Relaxed structures from a DFT study of Hf on Si's site in SiGe (F-43m); an ordered alloy

They can include metastable forms, forms that only their symmetry keeps from distorting, and reference structures, such as a clean host or a free molecule. Many lattices were held, and may come from another functional. Learned potentials proposed many of the starting structures, and made any amorphous part.

A supercell with the defect (108 Ge, 1 Hf and 107 Si atoms), relaxed in r2SCAN:
216
Lattice="-0.0001 0 -16.6403 16.6402 0 0.0001 0 -16.6402 0" pbc="T T T"
Ge 8.319 -13.865 -16.637
Ge 13.867 -13.837 -16.609
Ge 0.002 -11.091 -16.638
Ge 5.547 -11.094 -16.638
Ge 11.091 -11.092 -16.637
Ge 2.776 -8.322 -16.638
Ge 8.321 -8.32 -16.638
Ge 13.866 -8.323 -16.637
Ge 0.001 -5.574 -16.613
Ge 5.548 -5.549 -16.638
Ge 2.8 -2.774 -16.613
Ge 8.317 -2.776 -16.637
Ge 13.869 -2.774 -16.637
Ge 0.001 -0.002 -16.637
Ge 5.55 0.001 -16.637
Ge 11.064 0 -16.609
Si 1.387 -15.253 -15.252
Si 6.933 -15.251 -15.252
Si 4.159 -12.48 -15.254
Si 9.706 -12.479 -15.253
Si 1.388 -9.706 -15.252
Si 6.933 -9.707 -15.253
Si 12.478 -9.706 -15.252
Si 4.16 -6.934 -15.253
Si 9.707 -6.933 -15.254
Si 1.388 -4.162 -15.25
Si 6.933 -4.162 -15.252
Si 12.48 -4.16 -15.252
Si 15.253 -1.386 -15.251
Si 12.478 -15.251 -15.249
Si 15.257 -12.461 -15.236
Si 15.251 -6.949 -15.238
Si 4.175 -1.384 -15.238
Si 9.688 -1.39 -15.236
Ge 8.313 -16.638 -13.859
Ge 0.002 -13.865 -13.864
Ge 5.547 -13.865 -13.867
Ge 11.091 -13.865 -13.865
Ge 2.776 -11.094 -13.867
Ge 8.32 -11.093 -13.866
Ge 13.865 -11.087 -13.859
Ge 0.001 -8.326 -13.861
Ge 5.548 -8.321 -13.866
Ge 11.092 -8.32 -13.867
Ge 2.776 -5.549 -13.865
Ge 8.321 -5.549 -13.867
Ge 13.866 -5.55 -13.864
Ge 0.001 -2.775 -13.865
Ge 5.552 -2.774 -13.861
Ge 11.091 -2.776 -13.864
Ge 2.776 0.001 -13.864
Ge 13.866 0.001 -13.864
Si 4.161 -15.251 -12.481
Si 9.705 -15.251 -12.48
Si 15.253 -15.252 -12.48
Si 1.388 -12.478 -12.48
Si 6.933 -12.479 -12.48
Si 12.478 -12.479 -12.48
Si 4.16 -9.707 -12.48
Si 9.706 -9.707 -12.48
Si 15.254 -9.706 -12.481
Si 1.388 -6.935 -12.481
Si 6.933 -6.934 -12.48
Si 12.478 -6.934 -12.481
Si 4.161 -4.162 -12.481
Si 9.705 -4.162 -12.48
Si 15.254 -4.161 -12.481
Si 1.388 -1.387 -12.481
Si 6.932 -1.387 -12.481
Si 12.478 -1.387 -12.481
Ge 5.554 -16.638 -11.1
Ge 2.776 -13.865 -11.095
Ge 8.321 -13.865 -11.092
Ge 13.865 -13.865 -11.096
Ge 0.002 -11.086 -11.101
Ge 5.548 -11.093 -11.093
Ge 11.092 -11.095 -11.092
Ge 2.776 -8.32 -11.093
Ge 8.32 -8.321 -11.093
Ge 13.865 -8.328 -11.1
Ge 0.002 -5.55 -11.096
Ge 5.547 -5.549 -11.093
Ge 11.091 -5.55 -11.094
Ge 2.776 -2.776 -11.097
Ge 8.313 -2.775 -11.101
Ge 13.866 -2.775 -11.096
Ge 0.002 0.001 -11.096
Ge 11.091 0.001 -11.096
Si 1.388 -15.251 -9.711
Si 6.933 -15.251 -9.708
Si 12.48 -15.254 -9.708
Si 4.161 -12.479 -9.708
Si 9.707 -12.481 -9.706
Si 15.25 -12.461 -9.726
Si 1.388 -9.707 -9.709
Si 6.933 -9.707 -9.708
Si 12.478 -9.707 -9.708
Si 15.257 -6.951 -9.725
Si 4.159 -6.933 -9.707
Si 9.706 -6.934 -9.708
Si 1.387 -4.16 -9.709
Si 6.933 -4.162 -9.708
Si 12.478 -4.161 -9.71
Si 4.178 -1.39 -9.726
Si 9.688 -1.383 -9.726
Si 15.254 -1.387 -9.712
Ge 0 -13.836 -8.351
Ge 11.063 -2.773 -8.35
Ge 2.804 0 -8.35
Ge 5.549 -13.865 -8.322
Ge 11.095 -13.868 -8.318
Ge 2.777 -11.092 -8.323
Ge 8.322 -11.095 -8.322
Ge 13.865 -11.091 -8.322
Ge 0.002 -8.323 -8.322
Ge 5.547 -8.32 -8.322
Ge 11.091 -8.322 -8.322
Ge 13.867 -5.577 -8.349
Ge 2.773 -5.547 -8.319
Ge 8.319 -5.55 -8.322
Ge -0.001 -2.772 -8.325
Ge 5.55 -2.776 -8.322
Ge 8.318 0.001 -8.322
Ge 13.87 -0.003 -8.323
Si 15.26 -15.215 -6.972
Si 15.251 -4.199 -6.972
Si 1.425 -1.385 -6.973
Si 12.442 -1.393 -6.972
Si 4.164 -15.251 -6.936
Si 9.706 -15.254 -6.933
Si 1.388 -12.476 -6.936
Si 6.934 -12.479 -6.936
Si 12.48 -12.479 -6.933
Si 4.161 -9.706 -6.936
Si 9.705 -9.707 -6.936
Si 15.253 -9.706 -6.935
Si 1.387 -6.935 -6.934
Si 6.933 -6.935 -6.936
Si 12.478 -6.937 -6.936
Si 4.161 -4.16 -6.933
Si 9.703 -4.161 -6.935
Si 6.933 -1.387 -6.935
Ge 0.121 -16.526 -5.661
Ge 13.753 -2.893 -5.66
Ge 8.318 -13.865 -5.548
Ge 13.87 -13.864 -5.544
Ge 2.804 -13.837 -5.547
Ge 0.002 -11.091 -5.548
Ge 5.554 -11.087 -5.549
Ge 11.092 -11.091 -5.548
Ge 2.776 -8.323 -5.547
Ge 8.314 -8.328 -5.549
Ge 13.866 -8.323 -5.547
Ge 0.001 -5.55 -5.544
Ge 11.064 -5.577 -5.546
Ge 5.55 -5.55 -5.547
Ge 2.777 -2.774 -5.544
Ge 8.318 -2.776 -5.547
Ge 5.549 0 -5.547
Ge 11.091 -0.003 -5.544
Si 6.933 -15.252 -4.16
Si 1.425 -15.214 -4.162
Si 12.441 -15.215 -4.154
Si 4.178 -12.461 -4.157
Si 9.687 -12.461 -4.164
Si 15.254 -12.475 -4.16
Si 1.388 -9.706 -4.16
Si 6.932 -9.706 -4.16
Si 12.478 -9.706 -4.16
Si 9.688 -6.951 -4.157
Si 4.176 -6.949 -4.163
Si 15.253 -6.936 -4.16
Si 1.422 -4.195 -4.153
Si 6.933 -4.161 -4.16
Si 12.441 -4.198 -4.162
Si 4.163 -1.386 -4.161
Si 9.702 -1.387 -4.16
Hf 15.24 -1.372 -4.174
Ge -0.001 -13.862 -2.774
Ge 5.55 -13.865 -2.771
Ge 11.063 -13.836 -2.773
Ge 2.776 -11.091 -2.771
Ge 8.313 -11.086 -2.772
Ge 13.866 -11.091 -2.771
Ge 0.002 -8.322 -2.772
Ge 5.552 -8.326 -2.772
Ge 11.091 -8.323 -2.771
Ge 2.801 -5.574 -2.772
Ge 13.87 -5.55 -2.772
Ge 8.317 -5.55 -2.771
Ge 5.549 -2.775 -2.772
Ge 11.089 -2.772 -2.774
Ge 2.777 -0.003 -2.772
Ge 8.318 0.001 -2.771
Ge 13.753 -16.526 -2.653
Ge 0.101 -2.874 -2.673
Si 4.161 -15.254 -1.387
Si 9.703 -15.252 -1.385
Si 1.387 -12.479 -1.386
Si 6.933 -12.479 -1.385
Si 12.478 -12.477 -1.385
Si 4.161 -9.706 -1.385
Si 9.705 -9.707 -1.385
Si 15.254 -9.706 -1.385
Si 1.388 -6.937 -1.385
Si 6.933 -6.935 -1.385
Si 12.48 -6.935 -1.387
Si 4.163 -4.162 -1.385
Si 9.705 -4.16 -1.386
Si 15.261 -4.195 -1.351
Si 1.422 -1.393 -1.351
Si 6.933 -1.387 -1.385
Si 15.251 -15.214 -1.348
Si 12.441 -1.384 -1.348
Ge 2.773 -13.868 0
Ge 11.095 -5.547 0
